Relaxed crystal structures

CuPtAsSe2 (Cmc21), relaxed in r2SCAN+rVV10:
{"group": "Cmc2_1", "cell": {"a": 3.871, "b": 16.419, "c": 6.051}, "sites": [["Cu", "4a", 0, 0.0506, 0], ["Pt", "4a", 0, 0.3192, 0.0123], ["As", "4a", 0, 0.265, 0.3952], ["Se", "4a", 0, 0.0848, 0.6233], ["Se", "4a", 0, 0.3836, 0.6355]]}
